Relaxed structures from a DFT study of a vacancy of As next to interstitial H in BAs (F-43m)

They can include metastable forms and reference structures, such as a clean host or a free molecule. Learned potentials proposed many of the starting structures, and made any amorphous part.

A periodic cell (As127B128H, charge +1, net moment 1 μB), relaxed in HSE06:
256
Lattice="-9.5423 9.5423 9.5423 9.5423 -9.5423 9.5423 9.5423 9.5423 -9.5423" pbc="T T T"
As 8.349 8.348 -8.346
B 9.542 7.156 -7.155
B 7.157 9.543 -7.155
As 8.349 5.964 -5.963
As 5.965 8.35 -5.963
B 9.541 4.771 -4.77
B 7.156 7.157 -4.771
B 4.771 9.542 -4.771
As 3.578 3.579 -3.579
As 8.349 3.578 -3.578
As 5.964 5.964 -3.578
As 10.734 5.964 -3.579
As 3.578 8.35 -3.578
As 8.349 8.349 -3.579
As 5.963 10.735 -3.579
As 3.578 13.12 -3.578
B 4.771 2.386 -2.387
B 9.54 2.386 -2.385
B 14.298 2.392 -2.37
B 7.154 4.77 -2.386
B 11.926 4.772 -2.384
B 4.77 7.156 -2.386
B 9.543 7.158 -2.386
B 2.385 9.54 -2.386
B 7.158 9.544 -2.387
B 4.772 11.928 -2.385
B 2.386 14.312 -2.384
As 3.58 1.196 -1.191
As 8.348 1.192 -1.193
As 13.113 1.188 -1.185
As 1.194 3.58 -1.19
As 5.964 3.578 -1.193
As 10.734 3.577 -1.192
As 3.578 5.964 -1.192
As 8.353 5.961 -1.195
As 1.192 8.35 -1.193
As 5.966 8.351 -1.194
As 3.576 10.738 -1.195
As 1.191 13.12 -1.192
B 0 -0.002 0.005
B 4.771 -0.002 0.001
B 9.541 0 0
B 14.312 0 0.004
B 2.384 2.384 0.001
B 7.155 2.384 0
B 11.923 2.387 0.004
B -0.002 4.77 0.001
B 4.769 4.769 -0.001
B 9.541 4.77 0.001
B 7.15 7.15 -0.006
B 2.383 7.155 -0.001
B -0.001 9.541 0
B 4.764 9.535 -0.006
B 2.384 11.926 0.001
B 0.001 14.309 0.005
As 3.578 -1.192 1.193
As 8.349 -1.192 1.192
As 13.12 -1.193 1.195
As 1.193 1.193 1.195
As 5.963 1.192 1.193
As 10.733 1.191 1.195
As 15.505 1.192 1.196
As -1.193 3.579 1.196
As 3.578 3.577 1.194
As 8.349 3.576 1.192
As 13.12 3.577 1.194
As 1.192 5.963 1.194
As 5.964 5.961 1.194
As 10.737 5.961 1.191
As -1.193 8.349 1.193
As 3.576 8.35 1.195
As 8.373 8.353 1.193
As 1.19 10.735 1.192
As 5.967 10.759 1.194
As -1.195 13.119 1.195
As 3.575 13.122 1.191
As 1.191 15.506 1.194
B 6.99 9.375 2.24
B 4.772 -2.385 2.385
B 9.545 -2.384 2.383
B 14.316 -2.383 2.387
B 2.386 -0.001 2.387
B 7.156 -0.001 2.385
B 11.928 0 2.387
B -0.001 2.385 2.387
B 4.77 2.384 2.385
B 9.541 2.385 2.387
B 14.312 2.386 2.388
B -2.387 4.772 2.387
B 2.381 4.767 2.384
B 7.155 4.766 2.385
B 11.927 4.77 2.387
B 4.756 7.141 2.38
B 9.538 7.146 2.39
B -0.002 7.156 2.385
B -2.387 9.542 2.385
B 2.381 9.541 2.385
B -0.001 11.927 2.387
B 4.76 11.924 2.39
B -2.386 14.313 2.387
B 2.384 14.313 2.387
As 3.576 -3.576 3.575
As 8.351 -3.575 3.576
As 13.124 -3.575 3.577
As 1.192 -1.193 3.579
As 5.963 -1.192 3.578
As 10.735 -1.193 3.579
As -1.193 1.193 3.58
As 3.578 1.192 3.579
As 8.349 1.192 3.579
As 13.12 1.192 3.579
As -3.579 3.578 3.579
As 1.191 3.576 3.58
As 5.963 3.575 3.579
As 10.735 3.576 3.579
As -1.194 5.964 3.579
As 3.57 5.956 3.583
As 8.349 5.955 3.579
As -3.578 8.349 3.578
As 1.189 8.348 3.579
As 5.952 8.337 3.603
As -1.194 10.735 3.578
As 3.569 10.734 3.579
As -3.579 13.121 3.579
As 1.19 13.121 3.579
B 4.764 -4.765 4.778
B 14.313 -4.77 4.77
B 2.385 -2.385 4.774
B 7.158 -2.384 4.769
B 11.928 -2.386 4.77
B 0 0 4.772
B 4.771 0 4.771
B 9.542 -0.001 4.771
B -2.386 2.386 4.772
B 2.385 2.385 4.771
B 7.157 2.384 4.771
B 11.928 2.384 4.772
B -4.771 4.77 4.774
B -0.001 4.771 4.771
B 4.769 4.767 4.771
B 9.542 4.766 4.773
B 7.157 7.14 4.771
B -2.386 7.157 4.771
B 2.381 7.155 4.771
B -4.77 9.544 4.769
B -0.002 9.543 4.771
B 4.755 9.542 4.771
B -2.387 11.928 4.771
B 2.381 11.928 4.773
B 9.685 9.377 4.936
B 6.99 12.074 4.938
As 5.966 -3.577 5.962
As 10.735 -3.578 5.963
As 3.578 -1.193 5.964
As 8.349 -1.192 5.964
As 1.193 1.193 5.964
As 5.964 1.192 5.963
As 10.735 1.192 5.964
As -1.193 3.579 5.964
As 3.577 3.576 5.965
As 8.349 3.575 5.965
As -3.579 5.964 5.964
As 1.19 5.963 5.965
As 5.959 5.956 5.968
As 10.733 5.961 5.964
As 3.571 8.345 5.968
As 8.325 8.338 5.976
As -5.963 8.352 5.962
As -1.194 8.35 5.963
As -3.578 10.735 5.964
As 1.189 10.735 5.965
As 5.952 10.71 5.976
As 3.576 13.119 5.963
B 9.538 -7.161 7.168
B 7.15 -4.765 7.164
B 11.927 -4.772 7.155
B 4.77 -2.385 7.158
B 9.543 -2.386 7.156
B 2.386 0.001 7.157
B 7.156 0 7.157
B 0.002 2.388 7.155
B 4.773 2.385 7.154
B 9.542 2.384 7.158
B -2.384 4.772 7.157
B 2.386 4.772 7.155
B 7.157 4.767 7.158
B 9.548 7.141 7.172
B -4.771 7.156 7.157
B -0.001 7.159 7.154
B 4.77 7.156 7.158
B -7.151 9.536 7.163
B -2.386 9.542 7.156
B 2.381 9.543 7.158
B 7.157 9.542 7.173
As 3.579 -3.579 8.349
As 1.193 -1.192 8.349
As 5.964 -1.193 8.35
As -1.191 1.195 8.346
As 3.582 1.194 8.346
As 8.349 1.192 8.35
As -3.578 3.579 8.349
As 1.195 3.581 8.348
As -5.965 5.964 8.349
As -1.192 5.968 8.346
As -3.579 8.35 8.349
As 8.349 -8.35 8.358
As 5.964 -5.966 8.352
As 8.353 -3.576 8.352
As 5.963 3.576 8.35
As 3.577 5.963 8.351
As 8.345 5.956 8.358
As -8.352 8.35 8.352
As 1.19 8.349 8.35
As 5.96 8.345 8.357
B 7.155 -7.156 9.547
B 4.769 -4.77 9.544
B 2.385 -2.384 9.543
B 7.154 -2.385 9.543
B 0.008 0.013 9.539
B 4.771 0.001 9.541
B -2.372 2.394 9.539
B 2.393 2.386 9.535
B 7.157 2.385 9.543
B -4.77 4.771 9.543
B 0.001 4.779 9.535
B 4.773 4.772 9.542
B -7.156 7.155 9.544
B -2.384 7.157 9.541
B 2.386 7.159 9.542
B 7.157 7.155 9.547
As 5.964 -3.578 10.736
As 3.578 -1.192 10.735
As 1.198 1.208 10.73
As 5.964 1.193 10.735
As -1.178 3.584 10.729
As 3.58 3.581 10.733
As -3.578 5.965 10.734
As 1.195 5.966 10.733
As 5.963 5.963 10.737
B 4.771 -2.384 11.927
B 2.388 0.013 11.92
B 0.022 2.409 11.905
B 4.772 2.388 11.925
B -2.372 4.775 11.92
B 2.393 4.779 11.927
H -0.673 1.714 12.599
As 3.58 -3.581 13.117
As 1.191 -1.189 13.097
As 3.581 1.195 13.119
As -3.575 3.578 13.097
As 1.198 3.584 13.106
B 2.391 -2.392 14.32
B 2.388 2.393 14.3
B 0.008 4.775 14.3
As 1.191 1.216 15.502
As -1.169 3.578 15.503

A periodic cell (As127B128H, charge +1, net moment 1 μB), relaxed in DD-r2SCAN (10.7% exact exchange):
256
Lattice="-9.5466 9.5466 9.5466 9.5466 -9.5466 9.5466 9.5466 9.5466 -9.5466" pbc="T T T"
As 8.353 8.353 -8.351
B 9.547 7.16 -7.159
B 7.161 9.548 -7.159
As 8.353 5.967 -5.966
As 5.968 8.355 -5.966
B 9.546 4.774 -4.773
B 7.16 7.161 -4.773
B 4.774 9.547 -4.773
As 3.58 3.581 -3.582
As 8.353 3.581 -3.58
As 13.124 3.579 -3.581
As 5.967 5.967 -3.581
As 10.74 5.967 -3.581
As 3.58 8.354 -3.581
As 8.354 8.354 -3.581
As 5.967 10.741 -3.581
As 3.58 13.127 -3.581
B 4.773 2.388 -2.389
B 9.545 2.388 -2.386
B 14.305 2.394 -2.372
B 7.157 4.773 -2.388
B 11.931 4.775 -2.385
B 4.772 7.16 -2.388
B 9.547 7.162 -2.387
B 2.386 9.545 -2.388
B 7.162 9.549 -2.388
B 4.775 11.935 -2.387
B 2.388 14.318 -2.385
As 3.582 1.197 -1.192
As 8.353 1.194 -1.194
As 13.12 1.19 -1.187
As 1.195 3.582 -1.192
As 5.967 3.58 -1.194
As 10.739 3.58 -1.193
As 3.58 5.968 -1.194
As 8.357 5.965 -1.196
As 1.193 8.354 -1.194
As 5.969 8.356 -1.195
As 3.578 10.744 -1.196
As 1.193 13.126 -1.193
B 0 -0.001 0.004
B 4.774 -0.002 0
B 9.546 0.001 -0.001
B 14.319 0.001 0.004
B 2.386 2.386 0
B 7.159 2.386 -0.001
B 11.929 2.389 0.004
B -0.001 4.773 0
B 4.771 4.772 -0.002
B 9.545 4.773 0
B 2.385 7.159 -0.002
B 7.153 7.154 -0.007
B -0.001 9.546 -0.001
B 4.766 9.54 -0.007
B 2.386 11.933 0.001
B 0.002 14.316 0.004
As 3.58 -1.192 1.193
As 8.353 -1.192 1.192
As 13.126 -1.193 1.195
As 1.194 1.194 1.195
As 5.966 1.194 1.193
As 10.738 1.193 1.194
As 15.512 1.194 1.196
As -1.193 3.581 1.195
As 3.58 3.58 1.194
As 8.353 3.578 1.192
As 13.126 3.58 1.194
As 1.193 5.967 1.194
As 5.967 5.965 1.194
As 10.741 5.965 1.191
As -1.193 8.354 1.193
As 3.578 8.355 1.194
As 8.375 8.36 1.196
As 1.191 10.74 1.192
As 5.973 10.762 1.196
As -1.195 13.126 1.195
As 3.578 13.129 1.192
As 1.193 15.513 1.194
B 6.997 9.384 2.244
B 4.775 -2.386 2.386
B 9.549 -2.384 2.383
B 14.322 -2.384 2.387
B 2.387 0 2.387
B 7.16 0 2.386
B 11.934 0.001 2.387
B -0.001 2.387 2.387
B 4.772 2.385 2.386
B 9.546 2.386 2.387
B 14.319 2.388 2.388
B -2.387 4.774 2.387
B 2.383 4.77 2.384
B 7.159 4.769 2.386
B 11.932 4.773 2.388
B 4.758 7.145 2.38
B -0.002 7.16 2.386
B 9.542 7.15 2.391
B -2.388 9.547 2.386
B 2.382 9.546 2.386
B -0.001 11.933 2.387
B 4.763 11.929 2.391
B -2.386 14.321 2.387
B 2.386 14.32 2.388
As 3.578 -3.577 3.576
As 8.355 -3.576 3.577
As 13.13 -3.576 3.578
As 1.193 -1.193 3.58
As 5.967 -1.192 3.579
As 10.741 -1.192 3.579
As -1.193 1.194 3.581
As 3.58 1.193 3.58
As 8.353 1.193 3.58
As 13.127 1.194 3.58
As -3.58 3.581 3.58
As 1.192 3.579 3.581
As 5.966 3.578 3.58
As 10.74 3.578 3.58
As -1.194 5.967 3.58
As 3.573 5.96 3.584
As 8.353 5.959 3.58
As 5.958 8.345 3.602
As -3.579 8.354 3.579
As 1.19 8.353 3.58
As -1.194 10.741 3.58
As 3.572 10.74 3.58
As -3.58 13.128 3.579
As 1.191 13.128 3.58
B 4.766 -4.766 4.78
B 14.32 -4.772 4.771
B 2.386 -2.385 4.775
B 7.162 -2.385 4.771
B 11.934 -2.386 4.771
B 0.001 0.001 4.774
B 4.774 0 4.773
B 9.547 0 4.773
B -2.386 2.388 4.774
B 2.387 2.387 4.773
B 7.16 2.386 4.772
B 11.934 2.386 4.774
B -4.772 4.773 4.775
B -0.001 4.774 4.773
B 4.772 4.77 4.772
B 9.547 4.769 4.774
B 7.161 7.145 4.772
B -2.387 7.161 4.773
B 2.383 7.159 4.772
B -4.772 9.549 4.771
B -0.002 9.548 4.772
B 4.758 9.548 4.772
B -2.388 11.934 4.773
B 2.382 11.934 4.774
B 9.689 9.385 4.935
B 6.997 12.077 4.936
As 5.969 -3.578 5.964
As 10.74 -3.579 5.965
As 3.58 -1.192 5.966
As 8.354 -1.192 5.966
As 1.194 1.194 5.966
As 5.968 1.193 5.965
As 10.74 1.194 5.966
As -1.193 3.581 5.966
As 3.58 3.579 5.967
As 8.353 3.578 5.967
As -3.58 5.967 5.966
As 1.192 5.967 5.967
As 5.963 5.961 5.97
As 10.739 5.965 5.966
As 8.331 8.345 5.975
As -5.965 8.356 5.964
As -1.194 8.355 5.965
As 3.574 8.35 5.97
As -3.58 10.741 5.966
As 1.19 10.74 5.967
As 5.958 10.718 5.975
B 9.542 -7.164 7.17
B 7.153 -4.766 7.167
B 11.933 -4.773 7.158
B 4.772 -2.385 7.161
B 9.547 -2.386 7.158
B 2.388 0.002 7.16
B 7.16 0 7.159
B 0.003 2.39 7.158
B 4.776 2.386 7.157
B 9.547 2.385 7.16
B -2.385 4.775 7.16
B 2.388 4.775 7.158
B 7.161 4.77 7.161
B 9.553 7.145 7.175
B -4.772 7.16 7.161
B -0.001 7.163 7.157
B 4.773 7.16 7.16
B -7.153 9.54 7.166
B -2.387 9.547 7.159
B 2.383 9.548 7.161
B 7.161 9.548 7.175
As -1.191 1.196 8.35
As 3.583 1.195 8.35
As -1.192 5.971 8.35
As 8.353 -8.353 8.361
As 5.967 -5.967 8.355
As 3.58 -3.58 8.353
As 8.357 -3.577 8.355
As 1.194 -1.192 8.353
As 5.967 -1.192 8.353
As 8.353 1.193 8.353
As -3.579 3.581 8.353
As 1.196 3.583 8.351
As 5.966 3.579 8.353
As -5.967 5.968 8.353
As 3.579 5.967 8.354
As 8.349 5.96 8.36
As -8.355 8.355 8.355
As -3.58 8.354 8.353
As 1.192 8.354 8.353
As 5.963 8.35 8.359
B 4.771 -4.771 9.548
B 2.386 -2.384 9.547
B 7.157 -2.385 9.547
B 0.008 0.014 9.543
B 4.773 0.002 9.545
B -2.373 2.395 9.543
B 2.393 2.388 9.54
B 7.16 2.387 9.546
B -4.771 4.773 9.547
B 0.001 4.781 9.539
B 4.775 4.775 9.545
B -7.158 7.159 9.548
B -2.385 7.16 9.545
B 2.388 7.163 9.545
B 7.159 -7.159 9.551
B 7.161 7.159 9.55
As 5.967 -3.579 10.74
As 3.58 -1.192 10.739
As 1.198 1.208 10.735
As 5.967 1.194 10.739
As -1.179 3.585 10.735
As 3.581 3.583 10.737
As -3.579 5.968 10.739
As 1.196 5.969 10.737
As 5.966 5.967 10.741
B 4.773 -2.385 11.932
B 2.389 0.014 11.925
B 0.021 2.408 11.912
B 4.775 2.39 11.93
B -2.373 4.777 11.925
B 2.393 4.781 11.932
H -0.672 1.715 12.605
As 3.582 -3.581 13.123
As 1.19 -1.187 13.105
As 3.583 1.196 13.124
As -3.574 3.578 13.104
As 1.198 3.585 13.112
B 2.393 -2.393 14.326
B 2.389 2.395 14.306
B 0.008 4.777 14.306
As 1.19 1.215 15.507
As -1.172 3.578 15.507

A periodic cell (As127B128H, charge +1, net moment 1 μB), relaxed in r2SCAN:
256
Lattice="-9.569 9.569 9.569 9.569 -9.569 9.569 9.569 9.569 -9.569" pbc="T T T"
As 8.373 8.373 -8.37
B 9.569 7.176 -7.175
B 7.177 9.57 -7.175
As 8.372 5.981 -5.98
As 5.981 8.374 -5.98
B 9.568 4.786 -4.784
B 7.177 7.178 -4.785
B 4.785 9.57 -4.785
As 3.588 3.589 -3.59
As 8.373 3.589 -3.589
As 5.981 5.981 -3.589
As 10.765 5.981 -3.589
As 3.588 8.374 -3.589
As 8.373 8.373 -3.589
As 5.981 10.766 -3.589
As 3.589 13.158 -3.589
B 4.784 2.394 -2.394
B 9.567 2.393 -2.392
B 14.339 2.4 -2.378
B 7.174 4.784 -2.394
B 11.959 4.787 -2.391
B 4.783 7.176 -2.394
B 9.57 7.179 -2.393
B 7.179 9.571 -2.394
B 4.786 11.962 -2.393
B 2.394 14.352 -2.391
As 3.591 1.2 -1.195
As 8.372 1.196 -1.196
As 13.151 1.192 -1.19
As 1.197 3.59 -1.195
As 5.981 3.589 -1.197
As 10.764 3.588 -1.196
As 3.589 5.982 -1.196
As 8.376 5.979 -1.199
As 1.196 8.374 -1.197
As 5.983 8.376 -1.198
As 3.587 10.769 -1.199
As 1.195 13.157 -1.196
B 0 -0.001 0.004
B 4.785 -0.002 0
B 9.568 0.001 -0.001
B 14.352 0.001 0.003
B 2.391 2.392 0
B 7.176 2.392 -0.001
B 11.957 2.395 0.004
B -0.001 4.784 0
B 4.782 4.783 -0.002
B 9.568 4.784 0.001
B 2.39 7.175 -0.002
B 7.17 7.17 -0.008
B 4.777 9.563 -0.008
B 2.392 11.961 0.001
B 0.002 14.35 0.004
As 3.588 -1.195 1.196
As 8.373 -1.195 1.195
As 13.157 -1.196 1.197
As 1.197 1.197 1.198
As 5.98 1.197 1.196
As 10.764 1.195 1.197
As 15.549 1.197 1.199
As -1.196 3.589 1.198
As 3.588 3.588 1.197
As 8.373 3.587 1.195
As 13.157 3.588 1.197
As 1.195 5.981 1.197
As 5.981 5.979 1.197
As 10.766 5.979 1.194
As -1.196 8.373 1.196
As 3.586 8.374 1.197
As 8.393 8.38 1.2
As 1.194 10.766 1.195
As 5.988 10.786 1.2
As -1.198 13.157 1.197
As 3.587 13.159 1.195
As 1.195 15.55 1.197
B 7.015 9.407 2.249
B 4.786 -2.392 2.391
B 9.572 -2.39 2.389
B 14.356 -2.389 2.393
B 2.393 0 2.393
B 7.177 0 2.391
B 11.962 0.001 2.392
B -0.001 2.392 2.393
B 4.784 2.391 2.391
B 9.568 2.392 2.393
B 14.353 2.393 2.394
B -2.393 4.786 2.393
B 2.388 4.781 2.39
B 7.175 4.78 2.391
B 11.96 4.784 2.393
B -0.002 7.176 2.391
B 4.769 7.162 2.385
B 9.564 7.168 2.396
B 2.388 9.568 2.391
B -0.001 11.961 2.393
B 4.775 11.957 2.396
B -2.392 14.354 2.392
B 2.392 14.353 2.393
As 3.587 -3.585 3.584
As 8.375 -3.585 3.586
As 13.16 -3.585 3.587
As 1.196 -1.196 3.588
As 5.981 -1.195 3.588
As 10.766 -1.195 3.588
As -1.196 1.197 3.589
As 3.588 1.196 3.588
As 8.373 1.196 3.588
As 13.157 1.196 3.589
As -3.588 3.589 3.588
As 1.195 3.588 3.59
As 5.98 3.586 3.588
As 10.766 3.587 3.588
As -1.197 5.981 3.588
As 3.582 5.974 3.592
As 8.373 5.973 3.588
As -3.588 8.373 3.588
As 1.193 8.373 3.588
As 5.974 8.366 3.609
As -1.197 10.766 3.588
As 3.581 10.765 3.588
As -3.588 13.158 3.588
As 1.194 13.158 3.588
B 4.777 -4.777 4.791
B 14.353 -4.783 4.782
B 2.392 -2.391 4.787
B 7.179 -2.39 4.782
B 11.962 -2.392 4.782
B 0.001 0.001 4.785
B 4.785 0.001 4.784
B 9.57 0 4.784
B -2.392 2.393 4.785
B 2.392 2.392 4.784
B 7.177 2.391 4.784
B 11.962 2.392 4.785
B -4.783 4.784 4.787
B -0.001 4.785 4.784
B 4.783 4.781 4.784
B 9.569 4.78 4.785
B -2.392 7.178 4.784
B 2.389 7.176 4.784
B 7.178 7.162 4.783
B -4.783 9.572 4.782
B -0.002 9.57 4.784
B 4.77 9.57 4.783
B -2.393 11.962 4.784
B 2.388 11.962 4.785
B 9.712 9.408 4.946
B 7.015 12.105 4.946
As 5.983 -3.586 5.978
As 10.765 -3.588 5.979
As 3.588 -1.195 5.98
As 8.373 -1.195 5.98
As 1.197 1.197 5.98
As 5.981 1.196 5.98
As 10.765 1.197 5.98
As -1.196 3.59 5.98
As 3.588 3.587 5.981
As 8.373 3.586 5.981
As -3.588 5.981 5.98
As 1.194 5.981 5.981
As 5.977 5.975 5.984
As 10.764 5.979 5.98
As -5.979 8.376 5.978
As -1.197 8.374 5.979
As 3.583 8.37 5.983
As 8.352 8.366 5.987
As 5.974 10.745 5.987
As -3.588 10.766 5.98
As 1.193 10.766 5.981
As 3.586 13.156 5.979
B 9.564 -7.181 7.186
B 7.17 -4.777 7.184
B 11.96 -4.785 7.174
B 4.783 -2.39 7.177
B 9.57 -2.392 7.175
B 2.393 0.002 7.177
B 7.177 0.001 7.176
B 11.961 -0.002 7.175
B 0.003 2.396 7.175
B 4.787 2.392 7.174
B 9.569 2.391 7.177
B -2.391 4.786 7.177
B 2.393 4.786 7.175
B 7.177 4.781 7.178
B -4.783 7.176 7.177
B -0.001 7.18 7.174
B 4.784 7.177 7.177
B 9.576 7.162 7.191
B -7.17 9.563 7.184
B -2.392 9.57 7.176
B 2.389 9.57 7.177
B 7.178 9.57 7.191
As 8.373 -8.373 8.38
As 5.981 -5.981 8.375
As 3.589 -3.588 8.372
As 8.377 -3.585 8.374
As 1.196 -1.195 8.372
As 5.981 -1.195 8.373
As -1.194 1.199 8.37
As 3.591 1.198 8.369
As 8.372 1.196 8.373
As -3.587 3.589 8.372
As 1.198 3.591 8.371
As 5.98 3.587 8.373
As -5.981 5.982 8.372
As -1.195 5.984 8.369
As 3.588 5.981 8.373
As 8.369 5.974 8.379
As -8.374 8.374 8.375
As -3.588 8.374 8.372
As 1.195 8.373 8.373
As 5.977 8.37 8.378
B 7.176 -7.176 9.573
B 4.783 -4.782 9.571
B 2.391 -2.39 9.569
B 7.174 -2.391 9.569
B 0.007 0.014 9.566
B 4.784 0.002 9.568
B 9.568 0 9.568
B -2.379 2.4 9.566
B 2.398 2.393 9.562
B 7.177 2.392 9.568
B -4.782 4.784 9.569
B 0.001 4.791 9.562
B 4.786 4.786 9.568
B -7.175 7.175 9.571
B -2.391 7.177 9.568
B 2.393 7.179 9.568
B 7.177 7.176 9.572
As 5.981 -3.588 10.765
As 3.588 -1.195 10.764
As 1.2 1.211 10.761
As 5.981 1.197 10.764
As -1.182 3.593 10.761
As 3.59 3.591 10.763
As -3.587 5.981 10.764
As 1.198 5.983 10.763
As 5.98 5.981 10.766
B 0.02 2.413 11.941
B 4.784 -2.39 11.96
B 2.395 0.014 11.954
B 7.176 0.001 11.96
B 4.786 2.396 11.958
B -2.379 4.788 11.954
B 2.398 4.791 11.96
H -0.674 1.718 12.634
As 1.192 -1.189 13.137
As -3.581 3.585 13.137
As 1.2 3.593 13.143
As 3.591 -3.59 13.153
As 3.591 1.199 13.155
B 2.395 2.4 14.34
B 0.007 4.788 14.34
B 2.4 -2.399 14.36
As 1.192 1.217 15.542
As -1.176 3.585 15.542
